Relaxed structures: Cmcm BaPd(010) on Fm-3m KCl(100)

1 cell of BaPd(010) on 1 of KCl(100), with [001] along [011]; the film is strained by +0.4% and −4.3% in the plane and +3.2% along its normal. The learned potential PET-MAD placed the film on the substrate, for up to three pairs of terminations. DFT then relaxed up to 6 Å on each side of the interface, with the rest of the substrate held and the rest of the film rigid, and the same atoms of each slab alone.

The interface (4 Ba, 6 Cl, 6 K and 4 Pd atoms), relaxed in r2SCAN+rVV10:
20
Lattice="4.4126 0 0 0 4.4126 0 0 0 43.2" pbc="T T F"
Cl 4.41 0.002 7.523
K 2.205 2.208 7.548
K 0.007 0.005 10.641
Cl 2.209 2.209 10.641
Cl 0 0 13.765
K 2.206 2.206 13.765
K 0 0 16.885
Cl 2.206 2.206 16.885
K 2.202 2.186 19.982
Cl 4.408 4.391 20.028
Cl 2.193 2.163 23.083
K 4.399 4.369 23.173
Ba 2.186 2.151 26.265
Pd 4.389 4.355 27.125
Pd 2.182 4.355 28.812
Ba 4.39 2.148 29.609
Ba 2.183 4.352 32.283
Pd 4.388 2.151 33.112
Pd 2.179 2.14 34.724
Ba 4.391 4.35 35.7

The strained slab of Cmcm BaPd(010) alone (4 Ba and 4 Pd atoms), relaxed in r2SCAN+rVV10:
8
Lattice="4.4126 0 0 0 4.4126 0 0 0 23.04" pbc="T T F"
Ba 2.188 2.138 6.773
Pd 4.38 4.352 7.757
Pd 2.179 4.354 9.365
Ba 4.388 2.144 10.192
Ba 2.179 4.342 12.85
Pd 4.384 2.141 13.679
Pd 2.175 2.131 15.291
Ba 4.386 4.34 16.267
